Relaxed structures from a DFT study of Ar on Ni's site at the 1/2⟨110⟩ edge dislocation in Ni (Fm-3m)

They can include metastable forms and reference structures, such as a clean host or a free molecule. Learned potentials proposed many of the starting structures, and made any amorphous part.

The defect in the dipole's cell (ArNi743, net moment 477.2 μB), relaxed in RPBE with the first 500 atoms held:
744
Lattice="39.1815 0 0 0.065 24.6281 2.177 0 0 8.7077" pbc="T T T"
Ni 5.108 1.244 0.644
Ni 7.734 1.296 0.631
Ni 10.379 1.299 0.629
Ni 13.014 1.258 0.639
Ni 31.193 6.863 0.636
Ni 33.701 6.915 0.635
Ni 36.202 7.001 0.634
Ni 38.684 7.111 0.64
Ni 26.06 0.731 0.725
Ni 28.665 0.705 0.728
Ni 31.269 0.728 0.726
Ni 23.46 0.802 0.715
Ni 33.866 0.796 0.716
Ni 20.858 0.911 0.698
Ni 36.464 0.9 0.699
Ni 18.248 1.038 0.679
Ni 39.068 1.021 0.682
Ni 2.495 1.144 0.663
Ni 15.633 1.165 0.658
Ni 1.95 7.242 0.672
Ni 16.267 7.271 0.694
Ni 4.35 7.377 0.751
Ni 13.881 7.39 0.792
Ni 6.726 7.414 0.866
Ni 9.112 7.386 0.933
Ni 11.504 7.396 0.901
Ni 17.029 3.124 1.344
Ni 3.725 3.226 1.322
Ni 14.4 3.247 1.309
Ni 6.372 3.305 1.284
Ni 9.052 3.316 1.261
Ni 11.738 3.307 1.273
Ni 24.807 2.797 1.403
Ni 27.382 2.752 1.409
Ni 29.956 2.751 1.409
Ni 32.53 2.794 1.404
Ni 22.227 2.881 1.39
Ni 35.106 2.874 1.392
Ni 19.637 2.994 1.37
Ni 37.691 2.981 1.375
Ni 1.107 3.103 1.352
Ni 32.411 8.943 1.363
Ni 34.887 9.013 1.372
Ni 37.35 9.117 1.386
Ni 0.614 9.246 1.412
Ni 34.765 15.207 1.408
Ni 3.046 9.382 1.454
Ni 15.171 9.404 1.471
Ni 5.475 9.473 1.51
Ni 12.743 9.474 1.529
Ni 37.196 15.342 1.452
Ni 0.458 15.472 1.48
Ni 2.919 15.581 1.495
Ni 5.393 15.655 1.505
Ni 7.874 15.692 1.512
Ni 10.355 15.694 1.513
Ni 12.835 15.663 1.506
Ni 7.901 9.487 1.557
Ni 10.321 9.48 1.565
Ni 7.706 5.32 1.839
Ni 10.4 5.315 1.826
Ni 4.979 5.29 1.928
Ni 13.115 5.297 1.888
Ni 18.449 5.08 2.047
Ni 2.304 5.186 2.016
Ni 15.824 5.208 1.991
Ni 26.131 4.813 2.101
Ni 28.675 4.793 2.104
Ni 31.219 4.811 2.102
Ni 23.583 4.872 2.093
Ni 33.765 4.868 2.095
Ni 21.026 4.964 2.076
Ni 36.318 4.956 2.081
Ni 38.884 5.065 2.058
Ni 33.618 11.035 2.101
Ni 36.073 11.129 2.122
Ni 38.519 11.255 2.146
Ni 6.521 23.87 2.143
Ni 9.123 23.899 2.14
Ni 11.729 23.88 2.143
Ni 1.777 11.389 2.175
Ni 4.22 11.498 2.208
Ni 13.998 11.509 2.219
Ni 6.668 11.551 2.242
Ni 35.863 17.345 2.189
Ni 38.304 17.478 2.225
Ni 1.602 17.592 2.234
Ni 4.101 17.68 2.233
Ni 6.608 17.737 2.232
Ni 11.627 17.743 2.233
Ni 9.118 17.758 2.233
Ni 30.05 23.306 2.238
Ni 32.679 23.351 2.227
Ni 35.293 23.446 2.207
Ni 37.903 23.568 2.189
Ni 1.325 23.69 2.171
Ni 16.931 23.709 2.169
Ni 3.924 23.797 2.155
Ni 14.329 23.814 2.152
Ni 9.111 11.559 2.261
Ni 11.552 11.55 2.251
Ni 1.19 1.083 2.85
Ni 16.941 1.103 2.846
Ni 3.801 1.199 2.83
Ni 14.324 1.217 2.825
Ni 6.419 1.277 2.813
Ni 9.055 1.302 2.806
Ni 11.7 1.285 2.81
Ni 29.938 6.85 2.813
Ni 32.447 6.885 2.813
Ni 34.953 6.954 2.812
Ni 37.446 7.053 2.812
Ni 0.732 7.174 2.829
Ni 17.476 7.196 2.843
Ni 34.812 13.142 2.85
Ni 27.362 0.712 2.904
Ni 29.968 0.711 2.905
Ni 24.76 0.761 2.898
Ni 32.568 0.757 2.899
Ni 35.164 0.845 2.885
Ni 22.16 0.853 2.884
Ni 19.554 0.973 2.865
Ni 37.765 0.959 2.868
Ni 3.156 7.313 2.882
Ni 15.07 7.342 2.914
Ni 37.253 13.266 2.881
Ni 0.512 13.399 2.909
Ni 2.961 13.516 2.931
Ni 5.305 19.762 2.947
Ni 7.85 19.805 2.942
Ni 10.393 19.809 2.942
Ni 12.938 19.773 2.947
Ni 5.539 7.412 2.986
Ni 12.693 7.405 3.028
Ni 5.42 13.593 2.951
Ni 7.882 13.627 2.967
Ni 10.342 13.628 2.97
Ni 12.802 13.6 2.956
Ni 36.792 19.465 3.01
Ni 0.195 19.583 2.977
Ni 2.755 19.685 2.958
Ni 7.917 7.398 3.088
Ni 10.31 7.385 3.107
Ni 34.149 19.347 3.078
Ni 7.709 3.316 3.446
Ni 10.396 3.313 3.439
Ni 38.988 3.041 3.541
Ni 18.335 3.058 3.535
Ni 2.413 3.166 3.515
Ni 15.718 3.189 3.505
Ni 5.044 3.275 3.48
Ni 13.074 3.287 3.467
Ni 33.65 8.973 3.544
Ni 28.669 2.746 3.586
Ni 23.518 2.835 3.574
Ni 26.095 2.769 3.584
Ni 31.243 2.767 3.585
Ni 33.817 2.83 3.576
Ni 20.934 2.935 3.558
Ni 36.397 2.925 3.561
Ni 36.121 9.061 3.555
Ni 38.576 9.179 3.574
Ni 1.832 9.315 3.608
Ni 35.98 15.273 3.609
Ni 38.416 15.409 3.645
Ni 3.975 21.765 3.647
Ni 6.55 21.832 3.638
Ni 11.697 21.841 3.638
Ni 14.274 21.78 3.647
Ni 9.123 21.859 3.636
Ni 4.26 9.437 3.658
Ni 13.957 9.45 3.677
Ni 6.689 9.487 3.714
Ni 9.111 9.482 3.743
Ni 11.531 9.481 3.729
Ni 1.686 15.53 3.666
Ni 4.155 15.623 3.677
Ni 6.633 15.678 3.686
Ni 9.115 15.697 3.69
Ni 11.595 15.683 3.687
Ni 32.739 21.32 3.747
Ni 35.373 21.423 3.711
Ni 37.983 21.548 3.684
Ni 1.394 21.666 3.663
Ni 9.055 5.318 4.001
Ni 11.751 5.312 4.023
Ni 6.346 5.315 4.052
Ni 14.48 5.262 4.12
Ni 19.742 5.019 4.241
Ni 37.598 5.008 4.248
Ni 0.997 5.125 4.218
Ni 17.145 5.144 4.201
Ni 3.63 5.245 4.156
Ni 24.858 4.838 4.275
Ni 27.404 4.798 4.28
Ni 29.947 4.797 4.28
Ni 32.491 4.835 4.277
Ni 22.306 4.915 4.263
Ni 35.04 4.909 4.266
Ni 34.847 11.077 4.288
Ni 37.297 11.19 4.31
Ni 0.557 11.322 4.337
Ni 34.66 17.274 4.329
Ni 2.625 23.747 4.339
Ni 5.222 23.839 4.325
Ni 15.63 23.765 4.337
Ni 7.821 23.89 4.318
Ni 10.426 23.895 4.318
Ni 13.029 23.852 4.323
Ni 2.998 11.449 4.368
Ni 5.444 11.532 4.402
Ni 12.774 11.536 4.413
Ni 7.89 11.559 4.431
Ni 10.331 11.557 4.436
Ni 37.078 17.414 4.389
Ni 0.359 17.538 4.409
Ni 2.849 17.64 4.411
Ni 5.354 17.713 4.409
Ni 12.881 17.723 4.41
Ni 7.863 17.752 4.409
Ni 10.373 17.755 4.41
Ni 31.367 23.322 4.411
Ni 33.986 23.393 4.394
Ni 36.598 23.506 4.375
Ni 18.234 23.647 4.355
Ni 39.206 23.63 4.357
Ni 18.248 1.038 5.032
Ni 39.068 1.021 5.036
Ni 2.495 1.144 5.017
Ni 5.109 1.244 4.998
Ni 15.633 1.165 5.012
Ni 7.734 1.296 4.985
Ni 10.379 1.299 4.983
Ni 13.014 1.258 4.993
Ni 31.193 6.863 4.99
Ni 33.701 6.915 4.989
Ni 36.202 7.001 4.988
Ni 38.684 7.111 4.994
Ni 1.95 7.242 5.026
Ni 16.267 7.271 5.048
Ni 36.033 13.2 5.043
Ni 26.06 0.731 5.079
Ni 28.665 0.706 5.082
Ni 31.269 0.728 5.08
Ni 23.46 0.802 5.069
Ni 33.866 0.796 5.069
Ni 20.858 0.911 5.052
Ni 36.464 0.9 5.053
Ni 4.35 7.376 5.105
Ni 13.881 7.39 5.146
Ni 38.473 13.333 5.073
Ni 1.735 13.461 5.097
Ni 4.189 13.56 5.118
Ni 6.651 13.615 5.137
Ni 9.112 13.63 5.148
Ni 11.572 13.618 5.142
Ni 1.477 19.636 5.143
Ni 4.031 19.727 5.128
Ni 14.212 19.741 5.128
Ni 6.578 19.788 5.12
Ni 9.122 19.812 5.119
Ni 11.665 19.796 5.121
Ni 6.726 7.414 5.22
Ni 35.48 19.403 5.214
Ni 38.089 19.525 5.168
Ni 9.112 7.386 5.287
Ni 11.504 7.395 5.255
Ni 6.372 3.305 5.638
Ni 9.051 3.316 5.615
Ni 11.738 3.307 5.626
Ni 22.227 2.881 5.744
Ni 35.106 2.874 5.746
Ni 19.637 2.994 5.724
Ni 37.691 2.981 5.728
Ni 1.107 3.103 5.706
Ni 17.029 3.124 5.698
Ni 3.725 3.226 5.675
Ni 14.4 3.247 5.663
Ni 32.411 8.943 5.716
Ni 34.887 9.013 5.726
Ni 37.35 9.117 5.739
Ni 24.807 2.797 5.757
Ni 27.382 2.752 5.762
Ni 29.956 2.751 5.763
Ni 32.53 2.794 5.758
Ni 0.614 9.246 5.765
Ni 3.046 9.382 5.808
Ni 15.171 9.404 5.825
Ni 34.765 15.207 5.761
Ni 37.196 15.342 5.806
Ni 0.458 15.472 5.834
Ni 2.919 15.581 5.849
Ni 0.1 21.609 5.85
Ni 2.686 21.719 5.832
Ni 15.564 21.736 5.831
Ni 5.263 21.803 5.819
Ni 12.985 21.815 5.818
Ni 7.837 21.851 5.813
Ni 10.41 21.855 5.814
Ni 5.475 9.473 5.864
Ni 7.901 9.487 5.911
Ni 10.321 9.48 5.919
Ni 12.743 9.474 5.883
Ni 5.393 15.655 5.858
Ni 7.874 15.692 5.866
Ni 10.355 15.694 5.867
Ni 12.835 15.663 5.86
Ni 34.06 21.365 5.905
Ni 36.681 21.485 5.874
Ni 7.706 5.32 6.193
Ni 10.4 5.315 6.18
Ni 13.115 5.297 6.241
Ni 15.824 5.208 6.345
Ni 4.98 5.29 6.282
Ni 23.583 4.872 6.447
Ni 33.765 4.868 6.449
Ni 21.026 4.964 6.43
Ni 36.318 4.956 6.435
Ni 18.449 5.08 6.401
Ni 38.884 5.065 6.412
Ni 2.304 5.186 6.37
Ni 26.131 4.813 6.455
Ni 28.675 4.793 6.458
Ni 31.219 4.811 6.456
Ni 33.618 11.035 6.455
Ni 36.073 11.129 6.476
Ni 38.519 11.255 6.5
Ni 1.777 11.389 6.529
Ni 35.863 17.345 6.543
Ni 37.903 23.568 6.542
Ni 1.325 23.69 6.525
Ni 16.931 23.709 6.523
Ni 3.924 23.797 6.508
Ni 14.329 23.814 6.506
Ni 6.521 23.87 6.497
Ni 9.123 23.899 6.494
Ni 11.729 23.88 6.496
Ni 4.22 11.498 6.562
Ni 13.998 11.509 6.572
Ni 6.668 11.551 6.596
Ni 9.111 11.559 6.614
Ni 11.552 11.55 6.605
Ni 38.304 17.478 6.579
Ni 1.602 17.592 6.588
Ni 4.101 17.68 6.587
Ni 6.608 17.737 6.586
Ni 11.627 17.743 6.587
Ni 9.118 17.758 6.587
Ni 30.05 23.306 6.592
Ni 32.679 23.351 6.581
Ni 35.293 23.446 6.561
Ni 35.164 0.845 7.239
Ni 22.16 0.853 7.238
Ni 19.554 0.973 7.219
Ni 37.765 0.959 7.222
Ni 1.19 1.083 7.204
Ni 16.941 1.103 7.2
Ni 3.801 1.199 7.184
Ni 14.324 1.217 7.179
Ni 6.419 1.277 7.167
Ni 9.056 1.302 7.16
Ni 11.699 1.285 7.164
Ni 29.938 6.85 7.167
Ni 32.447 6.885 7.167
Ni 34.953 6.954 7.166
Ni 37.446 7.053 7.167
Ni 0.732 7.174 7.183
Ni 17.476 7.196 7.197
Ni 3.156 7.313 7.236
Ni 34.812 13.142 7.204
Ni 37.253 13.266 7.235
Ni 27.362 0.712 7.258
Ni 29.968 0.711 7.259
Ni 24.76 0.761 7.252
Ni 32.568 0.757 7.253
Ni 15.07 7.342 7.268
Ni 5.539 7.412 7.34
Ni 0.512 13.399 7.263
Ni 2.961 13.516 7.285
Ni 5.42 13.593 7.305
Ni 7.882 13.627 7.321
Ni 10.342 13.628 7.324
Ni 12.802 13.6 7.31
Ni 0.195 19.583 7.331
Ni 2.755 19.685 7.312
Ni 5.305 19.762 7.3
Ni 7.85 19.805 7.296
Ni 10.393 19.809 7.296
Ni 12.938 19.773 7.301
Ni 7.917 7.398 7.442
Ni 12.694 7.405 7.382
Ni 34.149 19.347 7.432
Ni 36.792 19.465 7.364
Ni 10.31 7.385 7.461
Ni 5.044 3.275 7.834
Ni 7.709 3.316 7.8
Ni 10.396 3.314 7.793
Ni 13.074 3.287 7.821
Ni 28.669 2.746 7.94
Ni 23.518 2.835 7.928
Ni 26.095 2.769 7.938
Ni 31.243 2.767 7.939
Ni 33.817 2.83 7.93
Ni 20.934 2.935 7.912
Ni 36.397 2.925 7.915
Ni 38.988 3.041 7.895
Ni 18.335 3.058 7.889
Ni 2.413 3.167 7.869
Ni 15.718 3.19 7.859
Ni 33.65 8.973 7.898
Ni 36.121 9.061 7.909
Ni 38.576 9.179 7.928
Ni 1.832 9.315 7.962
Ni 4.26 9.437 8.012
Ni 13.957 9.45 8.031
Ni 35.98 15.273 7.963
Ni 38.416 15.409 7.999
Ni 1.686 15.53 8.02
Ni 4.155 15.623 8.031
Ni 6.633 15.678 8.04
Ni 9.115 15.697 8.045
Ni 11.595 15.683 8.042
Ni 37.984 21.548 8.038
Ni 1.394 21.666 8.017
Ni 3.975 21.765 8.001
Ni 6.55 21.832 7.992
Ni 11.697 21.841 7.992
Ni 14.274 21.78 8.001
Ni 9.123 21.859 7.99
Ni 6.689 9.487 8.068
Ni 9.111 9.482 8.098
Ni 11.531 9.481 8.083
Ni 32.739 21.32 8.101
Ni 35.373 21.423 8.065
Ni 6.346 5.315 8.406
Ni 9.054 5.318 8.355
Ni 11.751 5.312 8.377
Ni 3.63 5.245 8.51
Ni 14.48 5.262 8.474
Ni 24.858 4.838 8.629
Ni 27.404 4.798 8.634
Ni 29.947 4.797 8.635
Ni 32.491 4.835 8.631
Ni 22.306 4.915 8.617
Ni 35.04 4.909 8.62
Ni 19.742 5.019 8.595
Ni 37.598 5.008 8.602
Ni 0.997 5.125 8.572
Ni 17.145 5.144 8.556
Ni 34.847 11.077 8.642
Ni 37.297 11.19 8.664
Ni 0.557 11.322 8.691
Ni 2.998 11.449 8.722
Ni 34.66 17.274 8.683
Ni 37.078 17.414 8.743
Ni 33.986 23.393 8.749
Ni 36.598 23.506 8.729
Ni 18.234 23.647 8.709
Ni 39.206 23.63 8.711
Ni 2.625 23.747 8.694
Ni 5.222 23.839 8.679
Ni 15.63 23.765 8.691
Ni 7.821 23.89 8.672
Ni 10.426 23.895 8.672
Ni 13.029 23.852 8.677
Ni 5.444 11.532 8.757
Ni 12.774 11.536 8.767
Ni 7.89 11.559 8.785
Ni 10.331 11.557 8.79
Ni 0.359 17.538 8.763
Ni 2.85 17.64 8.765
Ni 5.354 17.713 8.763
Ni 12.881 17.723 8.764
Ni 7.863 17.752 8.763
Ni 10.373 17.755 8.764
Ni 31.367 23.322 8.765
Ni 36.033 13.2 9.397
Ni 38.473 13.333 9.427
Ni 1.735 13.461 9.452
Ni 4.189 13.56 9.472
Ni 6.651 13.615 9.491
Ni 9.112 13.63 9.502
Ni 11.572 13.618 9.496
Ni 38.089 19.525 9.522
Ni 1.477 19.636 9.497
Ni 4.031 19.727 9.482
Ni 14.212 19.741 9.482
Ni 6.578 19.788 9.475
Ni 9.121 19.812 9.473
Ni 11.665 19.796 9.475
Ni 35.48 19.403 9.569
Ni 36.681 21.485 10.228
Ni 0.1 21.609 10.204
Ni 2.686 21.719 10.186
Ni 15.564 21.736 10.185
Ni 5.263 21.803 10.173
Ni 12.985 21.815 10.173
Ni 7.837 21.851 10.168
Ni 10.41 21.855 10.168
Ni 34.06 21.365 10.259
Ni 28.684 6.846 0.637
Ni 23.667 6.909 0.641
Ni 26.176 6.859 0.639
Ni 21.168 7.002 0.64
Ni 18.697 7.126 0.649
Ni 32.341 15.127 1.349
Ni 24.972 8.928 1.372
Ni 27.451 8.91 1.359
Ni 29.932 8.91 1.356
Ni 22.495 8.998 1.384
Ni 20.038 9.128 1.395
Ni 17.598 9.266 1.423
Ni 25.093 15.117 1.433
Ni 22.576 15.219 1.498
Ni 20.175 15.357 1.461
Ni 17.745 15.49 1.483
Ni 15.297 15.596 1.496
Ni 28.707 17.222 1.926
Ni 26.315 17.209 1.96
Ni 31.095 17.195 1.985
Ni 23.774 10.996 2.136
Ni 26.235 10.984 2.089
Ni 28.697 10.973 2.074
Ni 31.158 10.985 2.082
Ni 21.321 11.133 2.132
Ni 23.93 17.229 2.053
Ni 33.469 17.217 2.102
Ni 18.876 11.268 2.151
Ni 16.439 11.408 2.182
Ni 21.521 17.373 2.166
Ni 19.09 17.497 2.225
Ni 16.621 17.611 2.235
Ni 14.129 17.694 2.234
Ni 27.413 23.316 2.238
Ni 24.777 23.366 2.222
Ni 22.15 23.463 2.209
Ni 19.534 23.588 2.19
Ni 27.429 6.85 2.814
Ni 24.921 6.881 2.818
Ni 22.416 6.952 2.818
Ni 19.929 7.063 2.818
Ni 27.484 13.045 2.785
Ni 29.924 13.044 2.785
Ni 25.037 13.055 2.843
Ni 32.368 13.066 2.813
Ni 22.582 13.136 2.875
Ni 20.139 13.27 2.883
Ni 17.702 13.414 2.909
Ni 15.256 13.53 2.933
Ni 20.637 19.486 3.03
Ni 18.047 19.603 2.984
Ni 15.486 19.703 2.96
Ni 23.305 19.366 3.091
Ni 26.046 19.31 3.17
Ni 28.73 19.29 3.213
Ni 31.43 19.288 3.178
Ni 26.212 8.92 3.541
Ni 28.693 8.905 3.532
Ni 31.173 8.921 3.535
Ni 26.306 15.127 3.494
Ni 28.716 15.124 3.473
Ni 31.129 15.117 3.499
Ni 23.849 15.164 3.55
Ni 23.733 8.964 3.558
Ni 21.265 9.065 3.564
Ni 18.814 9.193 3.582
Ni 16.383 9.339 3.622
Ni 33.554 15.157 3.556
Ni 21.384 15.28 3.608
Ni 18.964 15.423 3.647
Ni 16.526 15.547 3.666
Ni 14.066 15.634 3.678
Ni 24.719 21.342 3.737
Ni 22.069 21.434 3.714
Ni 19.448 21.566 3.69
Ni 16.855 21.685 3.665
Ni 27.395 21.302 3.777
Ni 30.074 21.29 3.777
Ni 27.507 17.224 4.111
Ni 29.902 17.213 4.121
Ni 25.118 17.233 4.175
Ni 32.281 17.19 4.219
Ni 25.009 10.998 4.286
Ni 27.472 10.973 4.252
Ni 29.93 10.974 4.252
Ni 32.389 11.004 4.267
Ni 22.545 11.073 4.306
Ni 20.092 11.195 4.314
Ni 17.655 11.339 4.342
Ni 22.723 17.279 4.276
Ni 15.218 11.466 4.376
Ni 20.316 17.427 4.382
Ni 17.862 17.556 4.409
Ni 15.378 17.656 4.412
Ni 26.091 23.334 4.406
Ni 28.733 23.306 4.416
Ni 23.464 23.406 4.389
Ni 20.846 23.517 4.374
Ni 28.685 6.843 4.989
Ni 23.667 6.909 4.993
Ni 26.177 6.858 4.991
Ni 21.167 7.001 4.991
Ni 18.695 7.123 5.002
Ni 26.271 13.047 4.981
Ni 28.709 13.043 4.958
Ni 31.148 13.05 4.974
Ni 23.811 13.102 5.033
Ni 33.592 13.096 5.008
Ni 21.354 13.195 5.051
Ni 18.919 13.343 5.074
Ni 16.479 13.477 5.099
Ni 14.029 13.57 5.121
Ni 16.767 19.655 5.147
Ni 21.979 19.409 5.231
Ni 19.343 19.54 5.178
Ni 32.795 19.306 5.307
Ni 24.703 19.377 5.294
Ni 27.391 19.3 5.378
Ni 30.076 19.286 5.383
Ni 27.513 15.124 5.648
Ni 25.113 15.155 5.602
Ni 24.973 8.924 5.722
Ni 27.456 8.902 5.71
Ni 29.934 8.908 5.709
Ni 22.495 8.995 5.733
Ni 20.033 9.118 5.746
Ni 29.924 15.119 5.656
Ni 32.342 15.127 5.703
Ni 22.601 15.225 5.669
Ni 17.596 9.265 5.777
Ni 20.187 15.347 5.803
Ni 17.749 15.487 5.832
Ni 15.299 15.595 5.849
Ni 26.064 21.33 5.94
Ni 31.412 21.296 5.941
Ni 23.389 21.393 5.902
Ni 20.761 21.493 5.875
Ni 18.152 21.626 5.852
Ni 28.735 21.294 5.959
Ni 26.304 17.21 6.327
Ni 28.705 17.223 6.28
Ni 31.094 17.195 6.339
Ni 23.929 17.374 6.349
Ni 26.254 10.949 6.434
Ni 28.705 10.968 6.427
Ni 31.16 10.984 6.436
Ni 23.775 10.995 6.46
Ni 21.305 11.095 6.477
Ni 18.871 11.266 6.505
Ni 16.438 11.408 6.536
Ni 33.469 17.217 6.455
Ni 21.536 17.338 6.528
Ni 19.54 23.582 6.541
Ni 19.096 17.491 6.575
Ni 16.624 17.609 6.588
Ni 14.13 17.694 6.588
Ni 27.414 23.318 6.591
Ni 24.776 23.367 6.577
Ni 22.152 23.461 6.558
Ni 25.08 12.953 7.146
Ni 27.497 13.038 7.14
Ni 29.931 13.041 7.139
Ni 27.431 6.846 7.167
Ni 22.415 6.949 7.169
Ni 24.921 6.877 7.17
Ni 19.927 7.058 7.171
Ni 22.549 13.024 7.192
Ni 32.37 13.066 7.168
Ni 20.135 13.269 7.238
Ni 17.698 13.412 7.263
Ni 15.254 13.53 7.287
Ni 18.053 19.599 7.336
Ni 15.488 19.702 7.313
Ni 20.654 19.475 7.375
Ni 26.049 19.343 7.515
Ni 31.43 19.288 7.532
Ni 23.326 19.418 7.453
Ni 28.732 19.292 7.567
Ni 26.36 15.127 7.836
Ni 28.727 15.121 7.828
Ni 26.213 8.907 7.895
Ni 28.692 8.905 7.887
Ni 31.172 8.922 7.89
Ni 21.261 9.049 7.918
Ni 23.732 8.952 7.907
Ni 18.816 9.194 7.937
Ni 31.13 15.117 7.853
Ar 23.84 15.165 7.905
Ni 33.555 15.157 7.91
Ni 16.384 9.339 7.976
Ni 21.321 15.294 7.979
Ni 18.95 15.424 8
Ni 16.524 15.546 8.019
Ni 14.065 15.634 8.032
Ni 19.454 21.562 8.039
Ni 16.857 21.684 8.017
Ni 27.401 21.309 8.134
Ni 30.075 21.29 8.132
Ni 24.724 21.36 8.104
Ni 22.063 21.454 8.066
Ni 27.518 17.22 8.464
Ni 29.908 17.215 8.475
Ni 25.147 17.359 8.546
Ni 25.008 10.972 8.634
Ni 27.467 10.974 8.61
Ni 29.927 10.975 8.607
Ni 32.388 11.005 8.622
Ni 32.284 17.19 8.573
Ni 22.542 11.04 8.658
Ni 20.097 11.198 8.671
Ni 17.658 11.341 8.698
Ni 15.219 11.466 8.731
Ni 20.3 17.43 8.735
Ni 22.701 17.424 8.686
Ni 23.462 23.411 8.746
Ni 20.841 23.524 8.729
Ni 17.855 17.558 8.763
Ni 15.376 17.656 8.765
Ni 26.095 23.337 8.763
Ni 28.736 23.309 8.771
Ni 28.702 13.044 9.314
Ni 26.251 13.057 9.328
Ni 31.145 13.051 9.328
Ni 23.806 12.982 9.443
Ni 33.59 13.096 9.363
Ni 21.37 13.208 9.401
Ni 18.923 13.345 9.428
Ni 16.481 13.477 9.453
Ni 14.029 13.57 9.476
Ni 19.337 19.547 9.532
Ni 16.765 19.656 9.501
Ni 21.944 19.472 9.6
Ni 27.384 19.296 9.732
Ni 30.074 19.287 9.737
Ni 32.794 19.306 9.661
Ni 24.657 19.371 9.693
Ni 27.503 15.124 10.011
Ni 29.921 15.119 10.014
Ni 20.746 21.514 10.236
Ni 18.149 21.629 10.206
Ni 26.061 21.321 10.295
Ni 28.733 21.292 10.313
Ni 31.411 21.296 10.296
Ni 23.383 21.4 10.264
